Relaxed structures from a DFT study of SiCl4 adsorbed on bare Ir(111)

They can include metastable forms and reference structures, such as a clean host or a free molecule. Learned potentials proposed many of the starting structures, and made any amorphous part.

A slab (Cl4Ir64Si), relaxed in r2SCAN+rVV10 with the first 32 atoms held:
69
Lattice="10.8437 0 0 -5.4218 9.3909 0 0 0 28" pbc="T T F"
Ir 0 1.565 5
Ir 2.711 1.565 5
Ir 5.422 1.565 5
Ir 8.133 1.565 5
Ir -1.355 3.913 5
Ir 1.355 3.913 5
Ir 4.066 3.913 5
Ir 6.777 3.913 5
Ir -2.711 6.261 5
Ir 0 6.261 5
Ir 2.711 6.261 5
Ir 5.422 6.261 5
Ir -4.066 8.608 5
Ir -1.355 8.608 5
Ir 1.355 8.608 5
Ir 4.066 8.608 5
Ir 1.355 0.783 7.213
Ir 4.066 0.783 7.213
Ir 6.777 0.783 7.213
Ir 9.488 0.783 7.213
Ir 0 3.13 7.213
Ir 2.711 3.13 7.213
Ir 5.422 3.13 7.213
Ir 8.133 3.13 7.213
Ir -1.355 5.478 7.213
Ir 1.355 5.478 7.213
Ir 4.066 5.478 7.213
Ir 6.777 5.478 7.213
Ir -2.711 7.826 7.213
Ir 0 7.826 7.213
Ir 2.711 7.826 7.213
Ir 5.422 7.826 7.213
Ir 0.007 0.007 9.391
Ir -1.347 2.349 9.399
Ir 4.069 2.347 9.383
Ir 6.786 2.343 9.383
Ir 1.345 2.353 9.431
Ir -2.696 4.689 9.393
Ir 0.003 4.705 9.44
Ir 2.709 4.689 9.397
Ir 5.438 4.686 9.386
Ir -4.053 7.031 9.384
Ir -1.347 7.036 9.385
Ir 1.356 7.036 9.388
Ir 4.076 7.035 9.373
Ir -2.684 9.378 9.417
Ir 0.005 9.386 9.387
Ir 2.699 9.381 9.419
Ir 2.763 6.257 11.542
Ir 4.081 8.587 11.547
Ir 0.005 1.518 11.607
Ir 2.736 1.559 11.561
Ir 5.424 1.597 11.556
Ir 8.108 1.559 11.552
Ir 1.407 3.917 11.617
Ir 4.089 3.91 11.555
Ir 6.777 3.909 11.559
Ir -2.741 6.249 11.553
Ir 0.004 6.254 11.565
Ir 5.427 6.26 11.561
Ir -4.068 8.59 11.555
Ir -1.395 8.633 11.588
Ir 1.404 8.626 11.587
Ir -1.371 3.907 11.677
Cl 0.014 7.829 13.487
Si -0.743 3.552 13.814
Cl -0.377 1.487 14.221
Cl 1.28 4.202 14.167
Cl -1.764 4.234 15.448

A slab (Cl4Ir64Si), relaxed in r2SCAN+rVV10 with the first 32 atoms held:
69
Lattice="10.8437 0 0 -5.4218 9.3909 0 0 0 28" pbc="T T F"
Ir 0 1.565 5
Ir 2.711 1.565 5
Ir 5.422 1.565 5
Ir 8.133 1.565 5
Ir -1.355 3.913 5
Ir 1.355 3.913 5
Ir 4.066 3.913 5
Ir 6.777 3.913 5
Ir -2.711 6.261 5
Ir 0 6.261 5
Ir 2.711 6.261 5
Ir 5.422 6.261 5
Ir -4.066 8.608 5
Ir -1.355 8.608 5
Ir 1.355 8.608 5
Ir 4.066 8.608 5
Ir 1.355 0.783 7.213
Ir 4.066 0.783 7.213
Ir 6.777 0.783 7.213
Ir 9.488 0.783 7.213
Ir 0 3.13 7.213
Ir 2.711 3.13 7.213
Ir 5.422 3.13 7.213
Ir 8.133 3.13 7.213
Ir -1.355 5.478 7.213
Ir 1.355 5.478 7.213
Ir 4.066 5.478 7.213
Ir 6.777 5.478 7.213
Ir -2.711 7.826 7.213
Ir 0 7.826 7.213
Ir 2.711 7.826 7.213
Ir 5.422 7.826 7.213
Ir 8.144 0.017 9.423
Ir -1.35 2.341 9.392
Ir 1.355 2.337 9.391
Ir 4.072 2.344 9.379
Ir 6.788 2.343 9.394
Ir -2.708 4.693 9.391
Ir -0.016 4.678 9.417
Ir 2.722 4.7 9.386
Ir 5.448 4.695 9.443
Ir -1.353 7.039 9.384
Ir 1.366 7.042 9.378
Ir 4.075 7.041 9.406
Ir 6.771 7.041 9.403
Ir -2.712 9.385 9.383
Ir 0.013 9.387 9.389
Ir 5.42 9.38 9.396
Ir 5.389 1.545 11.557
Ir 8.13 1.527 11.58
Ir 0.043 1.556 11.557
Ir 2.719 1.565 11.562
Ir -1.303 3.934 11.589
Ir 1.376 3.912 11.562
Ir 4.049 3.896 11.556
Ir 6.749 3.916 11.586
Ir 2.682 6.242 11.555
Ir 5.433 6.249 11.625
Ir -2.684 6.291 11.554
Ir 0.007 6.267 11.556
Ir -4.033 8.622 11.553
Ir -1.348 8.605 11.561
Ir 1.339 8.596 11.557
Ir 4.071 8.605 11.663
Cl 8.14 3.128 13.485
Si 4.239 8.3 13.903
Cl 5.353 6.444 14.155
Cl -0.083 0.261 15.001
Cl 2.539 7.957 15.01

A slab (Cl4Ir64Si), relaxed in rev-vdW-DF2 with the first 32 atoms held:
69
Lattice="10.9141 0 0 -5.4571 9.4519 0 0 0 28.182" pbc="T T F"
Ir 0 1.575 5.033
Ir 2.729 1.575 5.033
Ir 5.457 1.575 5.033
Ir 8.186 1.575 5.033
Ir -1.364 3.938 5.033
Ir 1.364 3.938 5.033
Ir 4.092 3.938 5.033
Ir 6.821 3.938 5.033
Ir -2.729 6.302 5.033
Ir 0 6.302 5.033
Ir 2.729 6.302 5.033
Ir 5.457 6.302 5.033
Ir -4.092 8.664 5.033
Ir -1.364 8.664 5.033
Ir 1.364 8.664 5.033
Ir 4.092 8.664 5.033
Ir 1.364 0.788 7.26
Ir 4.092 0.788 7.26
Ir 6.821 0.788 7.26
Ir 9.55 0.788 7.26
Ir 0 3.15 7.26
Ir 2.729 3.15 7.26
Ir 5.457 3.15 7.26
Ir 8.186 3.15 7.26
Ir -1.364 5.514 7.26
Ir 1.364 5.514 7.26
Ir 4.092 5.514 7.26
Ir 6.821 5.514 7.26
Ir -2.729 7.877 7.26
Ir 0 7.877 7.26
Ir 2.729 7.877 7.26
Ir 5.457 7.877 7.26
Ir -1.36 2.366 9.445
Ir 6.826 2.358 9.448
Ir 5.462 4.725 9.448
Ir 4.093 7.083 9.448
Ir -5.452 9.449 9.442
Ir -2.719 9.448 9.448
Ir 1.365 2.38 9.474
Ir 4.095 2.362 9.45
Ir -2.722 4.74 9.47
Ir -0.001 4.728 9.459
Ir 2.716 4.718 9.468
Ir -4.073 7.08 9.474
Ir -1.355 7.089 9.461
Ir 1.367 7.081 9.462
Ir 0.015 9.44 9.467
Ir 2.717 9.437 9.474
Ir -0.008 1.561 11.631
Ir 2.737 1.565 11.634
Ir 5.457 1.593 11.636
Ir 8.19 1.581 11.632
Ir -1.378 3.898 11.621
Ir 4.113 3.932 11.633
Ir 6.811 3.926 11.631
Ir 2.771 6.304 11.618
Ir 5.447 6.298 11.636
Ir -4.101 8.682 11.634
Ir -1.392 8.695 11.619
Ir 4.115 8.664 11.635
Ir 1.369 3.933 11.712
Ir -2.727 6.295 11.711
Ir 0.004 6.302 11.688
Ir 1.368 8.666 11.709
Si -0.009 6.307 14.033
Cl 1.174 4.229 14.114
Cl -2.379 6.31 14.12
Cl 1.17 8.375 14.114
Cl 0.008 6.301 16.126

A slab (Cl4Ir64Si), relaxed in vdW-DF2 with the first 32 atoms held:
69
Lattice="11.2731 0 0 -5.6365 9.7628 0 0 0 29.1088" pbc="T T F"
Ir 0 1.627 5.198
Ir 2.818 1.627 5.198
Ir 5.637 1.627 5.198
Ir 8.455 1.627 5.198
Ir -1.409 4.068 5.198
Ir 1.409 4.068 5.198
Ir 4.227 4.068 5.198
Ir 7.045 4.068 5.198
Ir -2.818 6.509 5.198
Ir 0 6.509 5.198
Ir 2.818 6.509 5.198
Ir 5.637 6.509 5.198
Ir -4.227 8.949 5.198
Ir -1.409 8.949 5.198
Ir 1.409 8.949 5.198
Ir 4.227 8.949 5.198
Ir 1.409 0.814 7.499
Ir 4.227 0.814 7.499
Ir 7.045 0.814 7.499
Ir 9.864 0.814 7.499
Ir 0 3.254 7.499
Ir 2.818 3.254 7.499
Ir 5.637 3.254 7.499
Ir 8.455 3.254 7.499
Ir -1.409 5.695 7.499
Ir 1.409 5.695 7.499
Ir 4.227 5.695 7.499
Ir 7.045 5.695 7.499
Ir -2.818 8.136 7.499
Ir 0 8.136 7.499
Ir 2.818 8.136 7.499
Ir 5.637 8.136 7.499
Ir -0.001 -0.001 9.747
Ir -1.406 2.448 9.746
Ir 7.049 2.44 9.747
Ir 0.003 9.754 9.745
Ir 2.823 0.028 9.797
Ir 1.411 2.45 9.763
Ir 4.227 2.442 9.758
Ir -2.811 4.898 9.767
Ir 0.025 4.888 9.797
Ir 2.815 4.882 9.759
Ir 5.61 4.864 9.794
Ir -4.212 7.315 9.77
Ir -1.404 7.318 9.772
Ir 1.397 7.314 9.763
Ir 4.218 7.317 9.757
Ir 2.814 9.752 9.753
Ir -0.037 1.606 12.01
Ir 2.823 1.568 12.046
Ir 5.69 1.605 12.002
Ir 8.459 1.627 12.017
Ir -1.423 4.033 12.006
Ir 1.359 4.088 12.019
Ir 4.285 4.093 12.047
Ir 7.057 4.051 12.009
Ir 2.819 6.541 12.015
Ir 5.619 6.522 12.014
Ir 4.232 8.947 12.016
Ir -4.253 8.957 12.011
Ir -1.402 8.972 12.003
Ir 1.417 8.954 12.013
Ir -2.849 6.508 12.062
Ir 0 6.525 12.216
Cl 2.969 3.148 14.073
Si -0.387 6.611 14.521
Cl -2.586 6.547 14.801
Cl 0.161 8.36 15.552
Cl 0.254 5.038 15.745

A slab (Cl4Ir64Si), relaxed in rev-vdW-DF2 with the first 32 atoms held:
69
Lattice="10.9141 0 0 -5.4571 9.4519 0 0 0 28.182" pbc="T T F"
Ir 0 1.575 5.033
Ir 2.729 1.575 5.033
Ir 5.457 1.575 5.033
Ir 8.186 1.575 5.033
Ir -1.364 3.938 5.033
Ir 1.364 3.938 5.033
Ir 4.092 3.938 5.033
Ir 6.821 3.938 5.033
Ir -2.729 6.302 5.033
Ir 0 6.302 5.033
Ir 2.729 6.302 5.033
Ir 5.457 6.302 5.033
Ir -4.092 8.664 5.033
Ir -1.364 8.664 5.033
Ir 1.364 8.664 5.033
Ir 4.092 8.664 5.033
Ir 1.364 0.788 7.26
Ir 4.092 0.788 7.26
Ir 6.821 0.788 7.26
Ir 9.55 0.788 7.26
Ir 0 3.15 7.26
Ir 2.729 3.15 7.26
Ir 5.457 3.15 7.26
Ir 8.186 3.15 7.26
Ir -1.364 5.514 7.26
Ir 1.364 5.514 7.26
Ir 4.092 5.514 7.26
Ir 6.821 5.514 7.26
Ir -2.729 7.877 7.26
Ir 0 7.877 7.26
Ir 2.729 7.877 7.26
Ir 5.457 7.877 7.26
Ir 4.098 2.36 9.44
Ir 2.739 4.729 9.445
Ir -1.362 7.085 9.444
Ir 1.374 7.088 9.439
Ir -2.73 9.446 9.444
Ir 0.012 9.448 9.448
Ir 8.197 0.016 9.483
Ir -1.359 2.357 9.454
Ir 1.364 2.353 9.451
Ir 6.832 2.359 9.456
Ir -2.726 4.723 9.453
Ir -0.015 4.709 9.476
Ir 5.481 4.727 9.501
Ir 4.101 7.088 9.466
Ir 6.814 7.086 9.464
Ir 5.454 9.442 9.457
Ir 0.042 1.567 11.632
Ir 2.736 1.576 11.637
Ir 5.425 1.556 11.632
Ir 1.385 3.937 11.636
Ir 4.074 3.922 11.631
Ir -2.703 6.331 11.629
Ir 0.007 6.308 11.63
Ir 2.699 6.284 11.63
Ir -4.061 8.678 11.629
Ir -1.358 8.662 11.636
Ir 1.347 8.652 11.632
Ir 8.182 1.535 11.653
Ir 6.791 3.943 11.658
Ir -1.311 3.961 11.662
Ir 5.468 6.291 11.698
Ir 4.097 8.661 11.734
Cl 8.192 3.147 13.569
Si 4.263 8.358 13.994
Cl 5.388 6.483 14.238
Cl -0.087 0.262 15.105
Cl 2.557 8.008 15.116

A slab (Cl4Ir64Si), relaxed in vdW-DF2 with the first 32 atoms held:
69
Lattice="11.2731 0 0 -5.6365 9.7628 0 0 0 29.1088" pbc="T T F"
Ir 0 1.627 5.198
Ir 2.818 1.627 5.198
Ir 5.637 1.627 5.198
Ir 8.455 1.627 5.198
Ir -1.409 4.068 5.198
Ir 1.409 4.068 5.198
Ir 4.227 4.068 5.198
Ir 7.045 4.068 5.198
Ir -2.818 6.509 5.198
Ir 0 6.509 5.198
Ir 2.818 6.509 5.198
Ir 5.637 6.509 5.198
Ir -4.227 8.949 5.198
Ir -1.409 8.949 5.198
Ir 1.409 8.949 5.198
Ir 4.227 8.949 5.198
Ir 1.409 0.814 7.499
Ir 4.227 0.814 7.499
Ir 7.045 0.814 7.499
Ir 9.864 0.814 7.499
Ir 0 3.254 7.499
Ir 2.818 3.254 7.499
Ir 5.637 3.254 7.499
Ir 8.455 3.254 7.499
Ir -1.409 5.695 7.499
Ir 1.409 5.695 7.499
Ir 4.227 5.695 7.499
Ir 7.045 5.695 7.499
Ir -2.818 8.136 7.499
Ir 0 8.136 7.499
Ir 2.818 8.136 7.499
Ir 5.637 8.136 7.499
Ir 4.227 2.437 9.746
Ir 2.827 4.89 9.75
Ir 1.419 7.325 9.746
Ir 8.47 0.022 9.805
Ir 1.403 2.429 9.761
Ir 7.053 2.435 9.762
Ir 9.866 2.433 9.763
Ir -2.817 4.878 9.76
Ir -0.026 4.861 9.792
Ir 5.667 4.875 9.803
Ir -1.407 7.321 9.751
Ir 4.231 7.333 9.761
Ir 7.042 7.326 9.751
Ir -2.824 9.76 9.755
Ir 0.011 9.76 9.757
Ir 5.627 9.753 9.768
Ir 0.044 1.618 12.017
Ir 2.825 1.63 12.018
Ir 5.596 1.607 12.011
Ir 8.443 1.58 12.026
Ir -1.345 4.104 12.044
Ir 1.436 4.072 12.018
Ir 4.207 4.062 12.016
Ir 6.987 4.099 12.047
Ir 0.005 6.52 12.013
Ir 2.803 6.5 12.007
Ir 5.638 6.509 12.021
Ir -2.81 6.551 12.009
Ir -4.206 8.948 12.01
Ir -1.406 8.947 12.018
Ir 1.389 8.935 12.019
Ir 4.238 8.928 12.2
Cl 8.43 3.293 14.051
Si 4.301 8.928 14.555
Cl -0.269 0.815 15.363
Cl 5.254 7.225 15.386
Cl 2.413 8.997 15.496
